Relaxed crystal structures

Mg2Ga (P-62c), relaxed in r2SCAN:
{"group": "P-62c", "cell": {"a": 7.758, "c": 6.787}, "sites": [["Mg", "6g", 0.2789, 0, 0], ["Mg", "6h", 0.6279, 0.0228, 0.25], ["Ga", "2b", 0, 0, 0.25], ["Ga", "4f", "1/3", "2/3", 0.0361]]}

Mg2Pt (I4/mmm), relaxed in r2SCAN:
{"group": "I4/mmm", "cell": {"a": 3.289, "c": 9.587}, "sites": [["Mg", "4e", 0, 0, 0.3518], ["Pt", "2a", 0, 0, 0]]}

Mg2Pt (Pnma), relaxed in r2SCAN:
{"group": "Pnma", "cell": {"a": 6.497, "b": 4.098, "c": 8.129}, "sites": [["Mg", "4c", 0.0361, 0.25, 0.6726], ["Mg", "4c", 0.1498, 0.25, 0.0559], ["Pt", "4c", 0.2495, 0.25, 0.3673]]}

Mg2In (Cmcm), relaxed in r2SCAN:
{"group": "Cmcm", "cell": {"a": 9.365, "b": 5.438, "c": 5.365}, "sites": [["Mg", "8g", 0.3347, 0.3205, 0.25], ["In", "4c", 0, 0.3184, 0.25]]}

Mg2Pt (Fddd), relaxed in r2SCAN:
{"group": "Fddd", "origin": 1, "cell": {"a": 5.21, "b": 9.745, "c": 17.669}, "sites": [["Mg", "16g", 0, 0, 0.4102], ["Mg", "16f", 0, 0.1565, 0], ["Pt", "16g", 0, 0, 0.1273]]}

Mg2Ga (I4/mcm), relaxed in r2SCAN:
{"group": "I4/mcm", "cell": {"a": 6.75, "c": 5.344}, "sites": [["Mg", "8h", 0.1591, 0.6591, 0], ["Ga", "4a", 0, 0, 0.25]]}
